Relaxed structures: R32 Ni3S2(21-31) on Cmcm BaCu4S3(011)

2 cells of Ni3S2(21-31) on 1 of BaCu4S3(011), with [1-10-1] along [100]; the film is strained by −2.0% and −3.5% in the plane and +2.6% along its normal. The learned potential PET-MAD placed the film on the substrate, for up to three pairs of terminations. DFT then relaxed up to 6 Å on each side of the interface, with the rest of the substrate held and the rest of the film rigid, and the same atoms of each slab alone.

The interface (12 Ba, 48 Cu, 42 Ni and 64 S atoms), relaxed in r2SCAN+rVV10:
166
Lattice="3.9271 0 0 0 17.4727 0 0 0 50.4" pbc="T T F"
S 3.926 16.684 6.703
S 1.961 13.079 6.759
Cu 1.958 15.527 6.783
Cu 3.924 14.066 6.879
S 0.043 3.868 7.17
Cu 0.033 6.077 7.359
Cu 2.007 4.534 7.901
Ba 1.966 1.136 8.224
S 0.027 7.955 8.423
Ba 1.986 10.475 8.541
Cu 0.002 15.836 8.841
Cu 1.956 13.907 8.888
Cu 1.991 6.909 9.03
Cu 0.062 4.926 9.486
S 0.017 12.422 9.948
S 1.965 15.871 9.99
S 0.005 1.511 10.653
S 2.015 5.187 10.733
Cu 1.98 12.669 11.202
Cu 0.01 10.682 11.439
Cu 3.885 3.587 11.452
S 1.973 9.51 11.575
Cu 1.964 1.686 11.781
Ba 0 7.228 12.338
Ba 0 16.042 12.393
Cu 1.964 4.112 12.95
S 1.964 13.684 13.185
Cu 0 12.591 13.313
Cu 0 2.18 13.423
Cu 1.964 10.878 13.396
S 1.964 0.769 13.947
S 0 4.357 14.023
S 1.964 7.269 14.825
S 0 10.856 14.901
Cu 1.964 9.445 15.424
Cu 0 0.747 15.451
Cu 1.964 16.507 15.535
S 0 15.414 15.662
Cu 0 7.514 15.898
Ba 1.964 4.397 16.51
Ba 1.964 13.056 16.455
Cu 0 9.939 17.067
S 0 2.039 17.303
Cu 1.964 0.946 17.43
Cu 1.964 8.008 17.541
Cu 0 16.706 17.513
S 0 6.597 18.064
S 1.964 10.184 18.14
S 0 13.096 18.942
S 1.964 16.683 19.018
Cu 0 15.273 19.542
Cu 1.964 6.575 19.569
Cu 0 4.862 19.652
S 1.964 3.768 19.779
Cu 1.964 13.341 20.015
Ba 0 1.411 20.572
Ba 0 10.225 20.627
Cu 1.964 15.767 21.184
S 1.964 7.867 21.42
Cu 0 6.774 21.547
Cu 1.964 5.06 21.631
Cu 0 13.835 21.658
S 1.964 12.425 22.181
S 0 16.012 22.257
S 1.964 1.451 23.059
S 0 5.038 23.135
Cu 1.964 3.627 23.659
Cu 0 12.402 23.686
Cu 1.964 10.689 23.769
S 0 9.596 23.897
Cu 0 1.696 24.132
Ba 1.964 7.238 24.689
Ba 1.964 16.052 24.744
Cu 0.061 4.136 25.295
S 0.005 13.774 25.542
Cu 1.975 12.599 25.673
Cu 0.029 10.805 25.801
S 3.866 0.634 26.239
Cu 1.886 1.906 26.267
S 2.033 4.139 26.395
S 3.924 7.476 26.958
S 1.957 10.919 27.234
Cu 1.94 7.693 27.947
Cu 3.756 16.342 27.86
Cu 3.804 9.55 28.001
Cu 0.255 1.293 28.278
S 1.8 15.526 28.589
Ba 0.013 12.928 28.744
Ba 0.137 4.714 28.826
Cu 2.334 0.153 29.626
S 2.132 6.788 29.936
S 0.168 10.065 30.281
S 0.281 1.123 30.419
Cu 2.139 9.087 30.433
Cu 0.459 16.274 30.422
Cu 0.177 7.596 30.688
S 2.184 12.567 31.414
S 2.27 3.776 31.471
Ni 3.242 2.014 32.339
Ni 0.305 4.238 32.34
Ni 3.141 10.773 32.285
Ni 0.229 13.014 32.269
S 0.226 15.208 32.318
S 0.288 6.406 32.597
Ni 2.189 14.348 32.723
Ni 2.248 5.513 32.907
S 2.261 0.337 33.288
S 2.216 9.067 33.294
S 0.231 11.708 34.143
Ni 0.315 0.729 34.2
S 0.285 2.943 34.195
Ni 0.265 9.491 34.182
Ni 3.226 16.032 34.153
Ni 3.186 7.303 34.259
Ni 2.252 2.067 34.697
Ni 2.207 10.834 34.659
S 2.247 14.302 35.073
S 2.224 5.547 35.169
Ni 3.244 3.808 36.019
S 0.271 8.234 36.031
Ni 3.228 12.554 35.995
Ni 0.315 14.711 36.033
S 0.288 16.939 36.021
Ni 0.286 5.999 36.087
Ni 2.222 7.336 36.537
Ni 2.256 16.05 36.499
S 2.263 2.067 36.938
S 2.263 10.815 36.921
Ni 3.251 0.335 37.859
Ni 0.326 2.509 37.874
S 0.297 4.735 37.865
Ni 3.251 9.072 37.859
Ni 0.326 11.245 37.874
S 0.297 13.472 37.865
Ni 2.256 3.846 38.344
Ni 2.256 12.582 38.344
S 2.259 7.321 38.759
S 2.259 16.057 38.759
S 0.284 1.262 39.712
Ni 3.279 5.594 39.734
Ni 0.316 7.766 39.702
S 0.284 9.998 39.712
Ni 3.279 14.33 39.734
Ni 0.316 16.503 39.702
Ni 2.22 0.39 40.136
Ni 2.22 9.126 40.136
S 2.315 3.852 40.571
S 2.315 12.589 40.571
Ni 3.251 2.124 41.442
Ni 3.251 10.861 41.442
Ni 0.404 4.322 41.598
S 0.285 6.615 41.611
Ni 0.404 13.058 41.598
S 0.285 15.351 41.611
Ni 0.337 8.71 41.988
Ni 0.337 17.447 41.988
Ni 2.301 5.627 42.089
Ni 2.301 14.363 42.089
Ni 1.36 2.057 43.205
Ni 1.36 10.793 43.205
S 3.318 1.174 43.487
S 3.318 9.91 43.487
Ni 3.317 3.413 43.715
S 1.369 4.252 43.687
Ni 3.317 12.149 43.715
S 1.369 12.989 43.687

The strained slab of R32 Ni3S2(21-31) alone (42 Ni and 28 S atoms), relaxed in r2SCAN+rVV10:
70
Lattice="3.9271 0 0 0 17.4727 0 0 0 25.6" pbc="T T F"
S 2.25 3.807 6.674
S 2.25 12.543 6.674
Ni 0.288 4.266 7.55
Ni 0.288 13.002 7.55
S 0.258 6.461 7.587
S 0.258 15.197 7.587
Ni 3.106 2.157 7.723
Ni 3.106 10.893 7.723
Ni 2.23 5.602 7.996
Ni 2.23 14.339 7.995
S 2.246 0.373 8.493
S 2.246 9.11 8.493
Ni 0.288 0.765 9.426
S 0.276 2.984 9.442
Ni 3.237 7.31 9.393
Ni 0.288 9.501 9.426
S 0.276 11.72 9.442
Ni 3.237 16.046 9.393
Ni 2.214 2.084 9.997
Ni 2.214 10.82 9.997
S 2.263 5.588 10.317
S 2.263 14.324 10.317
S 0.296 8.234 11.245
S 0.296 16.971 11.245
Ni 3.248 3.847 11.253
Ni 0.329 6.008 11.283
Ni 3.247 12.584 11.253
Ni 0.329 14.745 11.283
Ni 2.264 7.349 11.741
Ni 2.264 16.085 11.741
S 2.283 2.101 12.198
S 2.283 10.838 12.198
Ni 3.273 0.368 13.097
Ni 0.348 2.542 13.112
S 0.319 4.768 13.103
Ni 3.273 9.104 13.097
Ni 0.348 11.278 13.112
S 0.319 13.505 13.103
Ni 2.279 3.879 13.582
Ni 2.279 12.615 13.582
S 2.281 7.353 13.997
S 2.281 16.09 13.997
Ni 0.338 7.799 14.94
Ni 0.338 16.536 14.94
S 0.306 1.295 14.95
Ni 3.301 5.627 14.972
S 0.306 10.031 14.95
Ni 3.301 14.363 14.972
Ni 2.242 0.423 15.374
Ni 2.242 9.159 15.374
S 2.337 3.885 15.809
S 2.337 12.622 15.809
Ni 3.273 2.157 16.68
Ni 3.273 10.894 16.68
Ni 0.426 4.354 16.836
S 0.307 6.648 16.849
Ni 0.426 13.091 16.836
S 0.307 15.384 16.849
Ni 0.359 0.007 17.226
Ni 0.359 8.743 17.226
Ni 2.323 5.66 17.327
Ni 2.323 14.396 17.327
Ni 1.382 2.09 18.443
Ni 1.382 10.826 18.443
S 3.34 1.207 18.725
S 3.34 9.943 18.725
S 1.391 4.285 18.924
S 1.391 13.021 18.924
Ni 3.339 3.446 18.953
Ni 3.339 12.182 18.953
